Relaxed point defects in Zn2SnSiN4 (Pmn21)

Each is one defect in a periodic cell, named by the atoms that it adds and removes. Nearby atoms may have rearranged, and its site needn't be the most stable one. Unless it was free, the lattice is the bulk crystal's, which may come from another functional.

One interstitial Si atom (N32Si9Sn8Zn16, charge +3, atomic moments summing to 0.7 μB), loosely relaxed in r2SCAN:
65
Lattice="6.3482 5.6235 -5.2562 6.3482 -5.6235 -5.2562 -6.3482 5.6235 -5.2562" pbc="T T T"
N 4.585 6.661 -13.775
Zn 4.814 4.745 -13.199
N 9.464 1.749 -11.488
N 3.134 1.668 -11.413
N 3.213 7.479 -11.419
N 4.984 4.679 -11.178
N 6.296 2.14 -11.127
Sn 3.325 3.571 -10.788
Zn 1.562 6.67 -10.783
N 1.464 4.63 -10.749
Si 6.361 3.805 -10.559
Zn 1.518 0.898 -10.512
Zn 4.764 0.896 -10.52
Zn 11.131 0.924 -10.526
Zn 4.774 6.571 -10.548
Zn 7.758 1.055 -10.347
Si 1.574 4.635 -8.947
N 6.314 3.812 -8.817
N 0.029 3.858 -8.777
N -0.013 9.4 -8.808
N 6.26 -1.81 -8.719
N 2.982 3.604 -8.587
N 1.677 1.023 -8.496
N 4.509 1.073 -8.52
N 1.751 6.384 -8.511
N -1.797 6.594 -8.545
N 4.594 6.619 -8.53
N 8.051 1.041 -8.386
N 9.516 -2.153 -8.291
Zn 7.925 -0.908 -8.138
Zn 4.781 4.698 -7.96
Si 3.206 7.494 -7.989
Zn 1.551 -0.921 -7.92
Zn 4.663 -0.887 -7.93
Si 3.075 1.869 -7.916
Si 9.522 1.87 -7.896
Sn 6.255 1.988 -7.898
Zn -1.635 4.711 -7.885
Sn -0.056 7.539 -7.942
Sn -0.032 1.961 -7.843
Zn 2.588 5.423 -6.838
N 3.136 1.812 -6.184
N 6.33 -3.51 -5.855
N 1.431 -1.009 -5.893
N 4.889 -1.025 -5.903
N -4.962 4.618 -5.903
N -1.397 4.631 -5.873
N 4.873 4.602 -5.875
N 0.006 2.147 -5.804
N 6.288 2.119 -5.842
N 1.479 4.631 -5.525
Sn 3.142 -1.978 -5.3
Si 6.252 -1.888 -5.321
Zn 1.55 0.906 -5.295
Zn 4.729 0.889 -5.313
Sn -3.184 3.728 -5.325
Si 6.335 3.784 -5.289
Si -0.019 3.788 -5.214
Sn 3.234 3.523 -5.105
N 1.719 0.981 -3.273
N -3.254 3.486 -3.266
N 3.178 -2.113 -3.234
Zn 1.577 -0.939 -2.676
Sn -0.006 1.932 -2.668
Si 3.135 1.742 -2.63

One interstitial Sn atom (N32Si8Sn9Zn16, charge +4), loosely relaxed in r2SCAN:
65
Lattice="6.3482 5.6235 -5.2562 6.3482 -5.6235 -5.2562 -6.3482 5.6235 -5.2562" pbc="T T T"
N 6.301 3.854 -13.967
N 4.564 6.702 -13.672
Zn 4.708 4.766 -13.11
Si 3.144 7.54 -13.081
N 3.145 1.819 -11.36
N 9.463 1.768 -11.312
N 3.113 7.458 -11.343
N 1.437 4.628 -11.126
N 4.89 4.662 -11.085
N 6.302 2.171 -11.024
Si 0.063 3.762 -10.558
Sn 1.498 0.964 -10.451
Si 6.29 3.831 -10.459
Zn 1.521 6.543 -10.47
Zn 4.703 6.558 -10.48
Zn 7.849 0.949 -10.438
Zn 11.016 0.93 -10.425
Sn 3.18 3.773 -10.438
Zn 4.856 1.037 -10.286
N 0.168 3.725 -8.82
Zn -1.431 4.738 -8.839
N 6.316 -1.756 -8.678
N 6.28 3.844 -8.719
N 9.481 -2.032 -8.432
N 1.7 1.031 -8.402
N 8.072 1.098 -8.43
N 3.149 3.537 -8.393
N 1.678 6.645 -8.437
N 4.505 6.63 -8.448
N -1.827 6.684 -8.423
N 4.568 1.042 -8.331
N 3.11 -2.116 -8.242
Zn 7.922 -0.835 -7.876
Zn 1.512 -0.914 -7.781
Zn 4.714 -0.89 -7.824
Si 3.154 1.904 -7.802
Sn -0.081 2.015 -7.751
Sn 6.334 2.011 -7.813
Zn 1.58 4.738 -7.822
Zn 4.711 4.729 -7.82
Si 3.1 7.43 -7.787
Sn -0.029 7.632 -7.824
Zn -2.54 5.34 -7.013
N 3.078 1.878 -6.075
N 6.286 -3.523 -5.864
N 1.358 -0.942 -5.78
N -4.936 4.625 -5.784
N 1.324 4.675 -5.809
N 4.883 4.659 -5.797
N 4.904 -1.012 -5.723
N -0.075 2.175 -5.71
N 6.32 2.154 -5.75
N -1.568 4.673 -5.546
Sn 3.053 -1.983 -5.302
Zn 4.709 1.035 -5.349
Zn 1.524 0.969 -5.201
Si -0.065 3.846 -5.163
Sn 3.094 3.759 -5.242
Si 6.259 3.793 -5.182
Sn -3.239 3.538 -5.016
N 3.186 -2.004 -3.157
N 1.693 1.043 -3.138
Zn 1.491 -0.918 -2.682
Sn -0.11 1.975 -2.708
Si 3.082 1.976 -2.651

One interstitial Sn atom (N32Si8Sn9Zn16, charge +2), loosely relaxed in r2SCAN:
65
Lattice="6.3482 5.6235 -5.2562 6.3482 -5.6235 -5.2562 -6.3482 5.6235 -5.2562" pbc="T T T"
N 4.63 6.643 -13.603
Zn 4.753 4.596 -13.296
Si 3.174 7.511 -13.126
N 3.175 1.744 -11.42
N 1.368 4.483 -11.271
N 4.983 4.474 -11.28
Zn 1.289 6.428 -11.263
Zn 5.063 6.42 -11.309
N 3.169 7.498 -11.342
N 9.523 1.922 -11.101
N 6.367 2.078 -11.014
Sn 3.174 3.577 -10.553
Zn 1.584 0.887 -10.528
Zn 4.768 0.888 -10.528
Si 6.375 3.768 -10.543
Si 0.011 9.382 -10.512
Zn 7.925 0.904 -10.448
Zn 11.124 0.908 -10.45
Sn 3.2 6.107 -9.619
N 0.024 3.902 -8.799
N 6.327 3.893 -8.801
N 0.05 9.371 -8.784
N 1.771 0.955 -8.507
N 4.586 0.955 -8.506
N -1.734 6.604 -8.479
N 8.074 1.016 -8.356
N 3.175 3.425 -8.417
N 3.177 -2.077 -8.334
N 1.816 6.686 -8.153
N 4.545 6.687 -8.135
Zn 7.946 -1.019 -8.03
Sn 0.108 2.034 -8.031
Sn 6.253 2.025 -8.025
Zn 1.567 -0.925 -7.852
Zn 4.786 -0.926 -7.852
Si 3.179 1.766 -7.868
Zn 4.771 4.638 -7.772
Zn -1.579 4.703 -7.838
Zn 1.584 4.652 -7.779
Sn -0.022 7.571 -7.839
Si 3.176 7.63 -7.529
N 3.174 1.747 -6.135
N 0.076 2.147 -5.932
N 6.271 2.147 -5.929
N 6.337 -3.539 -5.752
N 1.426 -0.985 -5.836
N 4.922 -0.984 -5.836
N -4.921 4.597 -5.83
N -1.427 4.594 -5.827
N 1.433 4.614 -5.784
N 4.918 4.613 -5.777
Si 6.322 -1.849 -5.284
Sn 3.173 3.605 -5.294
Si -0.007 3.759 -5.257
Zn 1.568 0.933 -5.249
Zn 4.777 0.933 -5.248
Sn -3.177 3.728 -5.158
Sn 3.175 -1.807 -5.13
N -0.043 3.75 -3.528
N 1.74 0.978 -3.224
N 3.173 3.446 -3.238
N 3.176 -2.079 -3.098
Zn 1.579 -0.923 -2.584
Si 3.176 1.797 -2.645
Sn 0.033 1.951 -2.578

One interstitial Sn atom (N32Si8Sn9Zn16, charge +3, atomic moments summing to 0.7 μB), loosely relaxed in r2SCAN:
65
Lattice="6.3482 5.6235 -5.2562 6.3482 -5.6235 -5.2562 -6.3482 5.6235 -5.2562" pbc="T T T"
N 6.293 3.847 -13.961
N 4.562 6.696 -13.673
Zn 4.707 4.762 -13.102
Si 3.143 7.532 -13.08
N 3.157 1.851 -11.363
N 9.465 1.758 -11.326
N 3.114 7.465 -11.341
N 1.426 4.644 -11.117
N 4.9 4.677 -11.08
N 6.309 2.178 -11.02
Si 0.06 3.767 -10.552
Sn 1.523 0.937 -10.466
Si 6.295 3.838 -10.458
Zn 1.518 6.558 -10.47
Zn 4.703 6.571 -10.479
Zn 11.026 0.934 -10.428
Zn 7.852 0.951 -10.436
Sn 3.179 3.783 -10.438
Zn 4.851 1.042 -10.292
N 0.16 3.726 -8.813
Zn -1.456 4.719 -8.818
N 6.325 -1.756 -8.674
N 6.285 3.847 -8.72
N 4.509 6.627 -8.45
N 9.483 -2.033 -8.43
N 1.704 1.034 -8.395
N 8.07 1.09 -8.428
N 3.149 3.539 -8.387
N 1.683 6.644 -8.439
N -1.827 6.678 -8.421
N 3.116 -2.119 -8.258
N 4.568 1.046 -8.334
Zn 7.925 -0.842 -7.864
Zn 1.516 -0.917 -7.793
Zn 4.716 -0.89 -7.827
Si 3.154 1.905 -7.797
Sn 6.334 2.011 -7.81
Zn 1.58 4.737 -7.82
Zn 4.713 4.728 -7.817
Si 3.105 7.43 -7.799
Sn -0.033 7.621 -7.823
Sn -0.079 2.006 -7.748
Zn -2.566 5.346 -6.987
N 3.085 1.875 -6.073
N 6.296 -3.517 -5.856
N 1.359 -0.942 -5.791
N -4.996 4.595 -5.802
N 1.331 4.68 -5.808
N 4.868 4.659 -5.793
N 4.903 -1.014 -5.724
N 6.303 2.145 -5.749
N -0.072 2.182 -5.71
N -1.525 4.685 -5.554
Sn 3.055 -1.989 -5.312
Zn 4.705 1.022 -5.333
Zn 1.524 0.97 -5.208
Si -0.05 3.848 -5.157
Sn 3.09 3.755 -5.239
Si 6.232 3.782 -5.175
Sn -3.244 3.582 -5.046
N 3.177 -2.03 -3.179
N 1.694 1.049 -3.157
Zn 1.502 -0.915 -2.67
Sn -0.104 1.973 -2.699
Si 3.083 1.972 -2.65

N in place of one Zn atom (N33Si8Sn8Zn15, charge +1), loosely relaxed in r2SCAN:
64
Lattice="6.3482 5.6235 -5.2562 6.3482 -5.6235 -5.2562 -6.3482 5.6235 -5.2562" pbc="T T T"
N 6.341 3.804 -14.02
N 4.604 6.615 -13.74
Zn 4.761 4.702 -13.158
Si 3.183 7.454 -13.141
N 9.526 1.799 -11.392
N 3.182 7.422 -11.399
N 2.924 1.745 -11.314
N 6.289 2.106 -11.082
N 1.421 4.636 -11.112
N 4.912 4.606 -11.116
N 1.98 1.214 -10.776
Zn 7.937 0.937 -10.508
Zn 11.181 0.933 -10.52
Si 6.339 3.769 -10.503
Zn 1.575 6.589 -10.511
Zn 4.785 6.577 -10.535
Si 0.007 9.407 -10.509
Zn 4.924 0.835 -10.396
Sn 3.159 3.869 -10.388
N 6.339 -1.822 -8.775
N 0.001 3.822 -8.769
N 6.328 3.795 -8.771
N 8.094 1.002 -8.472
N 1.741 6.616 -8.471
N 4.59 6.606 -8.489
N 3.178 -2.137 -8.447
N 9.504 -2.135 -8.421
N 1.784 0.992 -8.38
N 4.61 1.008 -8.444
N 3.17 3.513 -8.391
N -1.774 6.615 -8.405
Sn 0.023 1.941 -7.951
Zn 1.61 -0.928 -7.929
Zn 4.744 -0.944 -7.874
Zn 7.916 -0.917 -7.9
Zn -1.612 4.659 -7.883
Si 3.173 7.451 -7.879
Sn 0.004 7.584 -7.895
Si 3.185 1.836 -7.844
Sn 6.362 1.968 -7.846
Zn 1.556 4.708 -7.844
Zn 4.783 4.708 -7.848
N 3.174 1.83 -6.1
N 6.316 -3.442 -5.853
N 1.407 -1.031 -5.863
N -0.007 2.124 -5.857
N -4.923 4.487 -5.929
N 4.911 -0.983 -5.837
N 6.311 2.095 -5.782
N -1.44 4.619 -5.846
N 1.411 4.63 -5.827
N 4.926 4.624 -5.829
Sn 3.168 -1.967 -5.27
Si 6.333 -1.817 -5.252
Zn 1.542 0.91 -5.314
Zn 4.755 0.918 -5.257
Sn -3.198 3.664 -5.259
Sn 3.17 3.701 -5.267
Si -0.01 3.768 -5.26
N 3.177 -2.136 -3.208
N 1.704 0.976 -3.248
Si 3.121 1.814 -2.815
Zn 1.59 -0.955 -2.635
Sn -0.027 1.954 -2.626

N in place of one Zn atom (N33Si8Sn8Zn15, charge +3), loosely relaxed in r2SCAN:
64
Lattice="6.3482 5.6235 -5.2562 6.3482 -5.6235 -5.2562 -6.3482 5.6235 -5.2562" pbc="T T T"
N 6.321 3.774 -14.02
N 4.597 6.605 -13.748
Zn 4.749 4.672 -13.171
Si 3.166 7.446 -13.117
N 9.583 1.789 -11.381
N 3.199 7.419 -11.381
N 2.831 1.816 -11.193
N 6.292 2.086 -11.096
N 4.979 4.643 -11.14
N 1.457 4.692 -11.103
Zn 11.024 0.773 -10.472
Zn 4.793 0.876 -10.489
Zn 7.921 0.923 -10.512
Si 6.355 3.741 -10.507
Sn 3.23 3.905 -10.473
Zn 1.577 6.636 -10.495
Zn 4.801 6.591 -10.516
N 1.653 1.665 -10.443
Si 0.072 3.925 -10.428
N 1.754 1.43 -9.123
N 6.35 3.77 -8.777
N 6.352 -1.858 -8.748
N 0.018 3.899 -8.717
N 4.62 0.985 -8.503
N 8.105 0.989 -8.477
N 1.754 6.633 -8.458
N 4.626 6.609 -8.454
N 9.487 -2.163 -8.406
N 3.204 -2.137 -8.447
N 3.21 3.59 -8.449
N -1.843 6.607 -8.391
Si 3.287 1.929 -8
Zn 4.756 -0.951 -7.898
Zn 7.932 -0.92 -7.907
Sn 6.376 1.937 -7.86
Sn -0.09 2.027 -7.932
Si 3.194 7.449 -7.871
Sn -0.047 7.521 -7.905
Zn 1.569 -1.253 -7.827
Zn -1.646 4.691 -7.836
Zn 1.62 4.74 -7.812
Zn 4.836 4.703 -7.844
N 3.084 1.752 -6.289
N 1.445 -1.057 -5.867
N 4.962 -1.096 -5.858
N 0.024 2.11 -5.872
N -4.955 4.515 -5.878
N 6.259 2.047 -5.784
N 4.893 4.544 -5.832
N -1.436 4.603 -5.823
N 1.43 4.609 -5.809
N 6.751 -3.546 -5.68
Zn 1.541 0.865 -5.309
Zn 4.696 0.875 -5.293
Sn 3.14 3.59 -5.267
Sn -3.217 3.681 -5.269
Si 6.354 3.742 -5.26
Sn 3.195 -2 -5.217
Si -0.002 3.775 -5.247
N 1.707 0.937 -3.252
N 3.189 -2.143 -3.172
Si 3.056 1.806 -2.652
Zn 1.584 -0.982 -2.585
Sn 0.024 1.912 -2.642

N in place of one Zn atom (N33Si8Sn8Zn15, charge -1), loosely relaxed in r2SCAN:
64
Lattice="6.3482 5.6235 -5.2562 6.3482 -5.6235 -5.2562 -6.3482 5.6235 -5.2562" pbc="T T T"
N 6.328 3.805 -14.041
N 4.559 6.618 -13.752
Zn 4.725 4.709 -13.149
Si 3.172 7.475 -13.133
N 9.503 1.806 -11.405
N 3.276 1.906 -11.449
N 3.177 7.462 -11.393
N 1.356 9.97 -11.275
N 6.354 2.14 -11.093
N 4.896 4.644 -11.104
N 1.39 4.658 -11.112
Zn 4.724 0.943 -10.514
Zn 7.911 0.944 -10.518
Zn 11.165 0.923 -10.533
Sn 3.119 3.67 -10.544
Si 6.315 3.797 -10.53
Zn 1.577 6.58 -10.525
Zn 4.759 6.58 -10.519
N 2.121 0.572 -9.792
N 6.343 -1.824 -8.773
N 6.333 3.824 -8.795
N -0.032 3.868 -8.773
N 1.974 0.945 -8.615
N 3.183 -2.127 -8.454
N 9.501 -2.098 -8.477
N 4.706 1.027 -8.459
N 8.102 1.012 -8.479
N 3.155 3.486 -8.462
N -1.776 6.628 -8.492
N 1.748 6.633 -8.486
N 4.613 6.634 -8.472
Sn -0.021 1.965 -7.952
Zn 4.768 -0.926 -7.895
Zn 7.921 -0.913 -7.896
Zn -1.632 4.709 -7.878
Zn 1.569 4.708 -7.894
Zn 4.756 4.717 -7.901
Si 3.182 7.455 -7.888
Sn -0.03 7.554 -7.899
Zn 1.572 -1.108 -7.843
Si 3.351 1.882 -7.845
Sn 6.418 2.005 -7.85
N 3.125 1.831 -6.156
N 1.412 -0.984 -5.866
N 4.874 -0.956 -5.857
N 1.393 4.642 -5.858
N 4.894 4.604 -5.863
N 6.247 -3.423 -5.806
N -0.031 2.148 -5.844
N 6.258 2.052 -5.786
N -1.441 4.642 -5.846
Sn 3.176 -1.97 -5.267
Si 6.304 -1.809 -5.268
Zn 1.512 0.955 -5.27
Sn -3.226 3.742 -5.278
Sn 3.137 3.699 -5.271
Si 6.318 3.739 -5.287
Si -0.028 3.794 -5.259
Zn 4.711 0.918 -5.249
N 3.166 -2.117 -3.213
N 1.745 1.028 -3.248
Zn 1.589 -0.877 -2.65
Si 3.164 1.864 -2.629
Sn 0.022 1.96 -2.551

N in place of one Zn atom (N33Si8Sn8Zn15, charge -3), loosely relaxed in r2SCAN:
64
Lattice="6.3482 5.6235 -5.2562 6.3482 -5.6235 -5.2562 -6.3482 5.6235 -5.2562" pbc="T T T"
N 6.296 3.805 -14.031
N 4.531 6.652 -13.732
Zn 4.703 4.736 -13.153
Si 3.173 7.509 -13.109
N 3.371 2.026 -11.58
N 9.489 1.758 -11.372
N 3.138 7.538 -11.367
N 1.245 10.001 -11.339
N 6.338 2.153 -11.087
N 1.365 4.673 -11.119
N 4.886 4.683 -11.098
Sn 3.106 3.68 -10.564
Zn 7.86 0.944 -10.49
Zn 11.164 0.93 -10.495
Zn 4.649 0.952 -10.477
Si 6.293 3.808 -10.52
Zn 1.576 6.599 -10.502
Zn 4.73 6.632 -10.534
N 2.827 0.254 -9.696
N 6.318 -1.8 -8.783
N -0.071 3.836 -8.788
N 6.322 3.862 -8.793
N 9.474 -2.048 -8.554
N 2.35 0.541 -8.538
N 8.101 1.047 -8.454
N 3.141 3.474 -8.491
N -1.792 6.626 -8.542
N 1.718 6.605 -8.459
N 4.594 6.614 -8.463
N 3.162 -2.195 -8.39
N 4.831 1.101 -8.367
Sn 0.101 1.847 -8.008
Zn 4.742 -0.901 -7.903
Zn 7.898 -0.89 -7.91
Si 3.353 1.855 -7.872
Zn -1.635 4.693 -7.874
Zn 1.518 4.668 -7.92
Zn 4.734 4.707 -7.913
Si 3.16 7.422 -7.862
Sn -0.064 7.557 -7.89
Zn 1.53 -1.084 -7.799
Sn 6.477 2.092 -7.776
N 3.116 1.843 -6.171
N 4.846 -0.981 -5.866
N -1.462 4.643 -5.864
N 4.846 4.609 -5.872
N 1.345 4.654 -5.881
N 6.26 -3.429 -5.834
N 1.399 -0.999 -5.815
N -0.058 2.154 -5.839
N 6.244 2.052 -5.722
Sn 3.15 -1.993 -5.277
Si 6.284 -1.814 -5.269
Zn 4.689 0.904 -5.28
Zn 1.489 0.961 -5.318
Sn 3.087 3.713 -5.326
Si -0.077 3.79 -5.28
Si 6.272 3.755 -5.28
Sn -3.324 3.867 -5.201
N 1.737 1.073 -3.284
N 3.141 -2.093 -3.219
Zn 1.589 -0.824 -2.678
Si 3.171 1.919 -2.702
Sn -0.001 1.974 -2.588

N in place of one Zn atom (N33Si8Sn8Zn15, charge +2, atomic moments summing to 0.8 μB), loosely relaxed in r2SCAN:
64
Lattice="6.3482 5.6235 -5.2562 6.3482 -5.6235 -5.2562 -6.3482 5.6235 -5.2562" pbc="T T T"
N 6.322 3.781 -14.028
N 4.602 6.613 -13.742
Zn 4.746 4.679 -13.168
Si 3.173 7.452 -13.122
N 9.585 1.79 -11.379
N 3.198 7.424 -11.383
N 2.858 1.836 -11.185
N 6.292 2.094 -11.094
N 4.964 4.641 -11.136
N 1.455 4.695 -11.097
Zn 11.078 0.808 -10.476
Zn 4.764 0.888 -10.5
Zn 7.926 0.924 -10.512
Si 6.353 3.757 -10.521
Sn 3.212 3.853 -10.477
Zn 1.575 6.625 -10.501
Zn 4.798 6.583 -10.516
N 1.633 1.541 -10.441
Si 0.084 3.89 -10.431
N 1.752 1.3 -9.028
N 6.353 3.781 -8.788
N 6.355 -1.863 -8.745
N 0.019 3.891 -8.716
N 4.614 0.993 -8.503
N 8.102 0.998 -8.474
N 1.755 6.639 -8.456
N 4.625 6.623 -8.452
N 9.489 -2.166 -8.401
N 3.195 -2.125 -8.447
N 3.219 3.59 -8.446
N -1.835 6.613 -8.388
Si 3.242 1.918 -8.013
Zn 1.576 -1.119 -7.899
Zn 4.76 -0.944 -7.902
Zn 7.932 -0.919 -7.897
Sn 6.362 1.947 -7.868
Sn -0.044 2.007 -7.944
Zn 4.816 4.704 -7.853
Sn -0.036 7.539 -7.905
Si 3.191 7.461 -7.87
Zn -1.631 4.688 -7.845
Zn 1.625 4.735 -7.821
N 3.083 1.752 -6.281
N 4.971 -1.102 -5.858
N 1.441 -1.041 -5.892
N 0.021 2.109 -5.874
N -4.955 4.494 -5.897
N 6.255 2.049 -5.79
N -1.431 4.606 -5.823
N 1.432 4.609 -5.806
N 4.894 4.557 -5.832
N 6.71 -3.542 -5.654
Zn 1.539 0.878 -5.289
Zn 4.697 0.87 -5.292
Sn 3.147 3.59 -5.263
Sn -3.213 3.682 -5.272
Si 6.348 3.741 -5.267
Sn 3.191 -1.988 -5.237
Si -0.001 3.768 -5.246
N 3.19 -2.138 -3.187
N 1.706 0.944 -3.234
Zn 1.587 -0.979 -2.597
Si 3.061 1.801 -2.616
Sn 0.022 1.914 -2.603

N in place of one Zn atom (N33Si8Sn8Zn15, charge -2, atomic moments summing to 0.7 μB), loosely relaxed in r2SCAN:
64
Lattice="6.3482 5.6235 -5.2562 6.3482 -5.6235 -5.2562 -6.3482 5.6235 -5.2562" pbc="T T T"
N 6.317 3.809 -14.042
N 4.54 6.636 -13.748
Zn 4.716 4.724 -13.153
Si 3.17 7.491 -13.12
N 3.347 1.964 -11.514
N 9.503 1.786 -11.397
N 3.159 7.505 -11.38
N 1.292 9.952 -11.341
N 6.353 2.146 -11.093
N 1.381 4.662 -11.114
N 4.894 4.668 -11.105
Sn 3.12 3.674 -10.554
Zn 7.892 0.949 -10.506
Zn 11.165 0.925 -10.519
Zn 4.692 0.952 -10.491
Si 6.304 3.803 -10.528
Zn 1.578 6.59 -10.517
Zn 4.745 6.612 -10.528
N 2.457 0.368 -9.712
N 6.329 -1.812 -8.774
N -0.048 3.845 -8.779
N 6.321 3.84 -8.799
N 9.49 -2.073 -8.51
N 2.145 0.739 -8.526
N 8.097 1.031 -8.466
N 3.149 3.489 -8.474
N -1.776 6.622 -8.518
N 1.737 6.623 -8.476
N 4.61 6.632 -8.469
N 3.168 -2.148 -8.433
N 4.754 1.07 -8.428
Sn 0.045 1.894 -7.985
Zn 4.749 -0.907 -7.906
Zn 7.909 -0.901 -7.9
Si 3.342 1.879 -7.855
Zn -1.628 4.697 -7.872
Zn 1.546 4.69 -7.908
Zn 4.744 4.717 -7.909
Si 3.174 7.447 -7.884
Sn -0.041 7.563 -7.898
Zn 1.549 -1.075 -7.813
Sn 6.44 2.048 -7.811
N 3.12 1.846 -6.158
N 4.864 -0.977 -5.868
N 4.868 4.604 -5.868
N 1.362 4.652 -5.868
N 6.273 -3.436 -5.808
N 1.408 -0.989 -5.831
N 6.238 2.039 -5.753
N -0.044 2.157 -5.848
N -1.468 4.648 -5.843
Sn 3.164 -1.981 -5.276
Si 6.299 -1.815 -5.268
Zn 4.691 0.9 -5.264
Zn 1.501 0.962 -5.289
Sn 3.108 3.709 -5.293
Si 6.292 3.739 -5.29
Si -0.059 3.794 -5.266
Sn -3.293 3.818 -5.242
N 1.747 1.052 -3.262
N 3.16 -2.107 -3.22
Zn 1.591 -0.857 -2.686
Si 3.178 1.889 -2.661
Sn 0.018 1.968 -2.564

N in place of one Si atom (N33Si7Sn8Zn16, charge -1), loosely relaxed in r2SCAN:
64
Lattice="6.3482 5.6235 -5.2562 6.3482 -5.6235 -5.2562 -6.3482 5.6235 -5.2562" pbc="T T T"
N 6.349 3.821 -14.019
N 4.562 6.572 -13.699
Zn 4.722 4.652 -13.106
Si 3.164 7.463 -13.128
N 3.167 1.822 -11.394
N 9.529 1.821 -11.391
N 3.196 7.473 -11.393
N 1.691 4.776 -11.221
N 6.348 2.129 -11.09
N 4.962 4.634 -11.086
Zn 1.648 0.908 -10.456
Zn 4.78 0.937 -10.542
Zn 7.916 0.936 -10.542
Zn 11.047 0.905 -10.454
Sn 3.184 3.704 -10.529
Si 6.349 3.788 -10.499
Zn 1.58 6.547 -10.517
Zn 4.765 6.552 -10.481
Si 0.001 9.425 -10.505
N 0.001 3.454 -10.316
N 0 3.584 -8.949
N 6.349 -1.764 -8.783
N 6.349 3.799 -8.753
N 3.164 -2.149 -8.493
N 9.533 -2.149 -8.495
N 4.601 1.035 -8.518
N 8.094 1.038 -8.517
N -1.747 6.615 -8.465
N 1.748 6.616 -8.464
N 1.786 0.95 -8.445
N 3.164 3.503 -8.447
N 4.644 6.655 -8.425
Zn -1.585 4.669 -7.971
Zn 1.581 4.668 -7.972
Zn 1.627 -0.971 -7.85
Zn 4.72 -0.901 -7.882
Zn 7.978 -0.899 -7.884
Sn 0 1.818 -7.851
Si 3.184 1.839 -7.874
Sn 6.346 1.941 -7.879
Zn 4.761 4.704 -7.894
Si 3.182 7.46 -7.878
Sn -0.001 7.584 -7.9
N 3.155 1.847 -6.139
N 4.666 -0.856 -5.96
N -1.407 4.627 -5.905
N 1.406 4.626 -5.905
N 1.387 -0.99 -5.831
N 0 2.115 -5.802
N 6.348 2.147 -5.814
N -4.928 4.645 -5.849
N 4.929 4.644 -5.848
N 6.345 -3.459 -5.563
Sn 3.166 -1.917 -5.275
Zn 4.77 0.92 -5.263
Sn -3.166 3.687 -5.286
Sn 3.166 3.685 -5.288
Si -0.001 3.79 -5.273
Zn 1.583 0.929 -5.227
N 3.184 -2.122 -3.193
N 1.705 1.032 -3.171
Zn 1.587 -0.918 -2.639
Si 3.167 1.837 -2.625
Sn 0 2.08 -2.515

N in place of one Si atom (N33Si7Sn8Zn16, charge -3), loosely relaxed in r2SCAN:
64
Lattice="6.3482 5.6235 -5.2562 6.3482 -5.6235 -5.2562 -6.3482 5.6235 -5.2562" pbc="T T T"
N 6.346 3.789 -14.018
N 4.569 6.55 -13.709
Zn 4.73 4.676 -13.105
Si 3.194 7.426 -13.133
N 3.19 1.78 -11.397
N 9.51 1.773 -11.392
N 3.234 7.499 -11.406
N 1.917 4.911 -11.309
N 6.357 2.087 -11.062
N 4.979 4.566 -11.086
Zn 1.57 0.89 -10.486
Zn 4.773 0.919 -10.506
Zn 7.923 0.892 -10.523
Zn 11.127 0.87 -10.477
Sn 3.169 3.655 -10.542
Si 6.36 3.749 -10.489
Zn 4.765 6.496 -10.522
Zn 1.649 6.592 -10.495
Si -0.001 9.377 -10.505
N -0.107 4.306 -10.342
N -0.068 4.566 -9.169
N 6.353 -1.824 -8.735
N 6.354 3.772 -8.739
N 1.773 0.919 -8.461
N 4.609 1.005 -8.483
N 8.091 1.041 -8.516
N 3.154 3.461 -8.46
N 4.577 6.591 -8.482
N 3.179 -2.157 -8.439
N -1.758 6.636 -8.444
N 1.744 6.627 -8.447
Zn 1.599 -0.947 -7.857
Zn 7.982 -0.928 -7.906
Si 3.15 1.791 -7.893
Sn 6.352 1.917 -7.851
Sn -0.005 2.105 -7.922
Zn -1.648 4.683 -7.862
Zn 1.609 4.653 -7.936
Zn 4.746 4.679 -7.894
Si 3.184 7.432 -7.874
Sn -0.007 7.564 -7.875
Zn 4.76 -0.943 -7.843
N 3.12 1.82 -6.159
N 4.644 -0.831 -5.899
N 4.907 4.54 -5.858
N 1.399 4.587 -5.865
N 6.34 -3.825 -5.82
N 1.413 -1.057 -5.827
N 6.345 2.087 -5.786
N -4.908 4.547 -5.842
N -1.402 4.611 -5.83
N -0.007 2.044 -5.706
Sn 3.175 -1.995 -5.258
Zn 1.554 0.881 -5.253
Sn 3.153 3.641 -5.274
Zn 4.698 0.981 -5.227
Sn -3.152 3.665 -5.232
Si -0.003 3.707 -5.221
N 3.196 -2.147 -3.192
N 1.763 0.966 -3.221
N 3.184 3.455 -3.235
Zn 1.598 -0.942 -2.615
Si 3.157 1.82 -2.624
Sn -0.002 1.937 -2.537
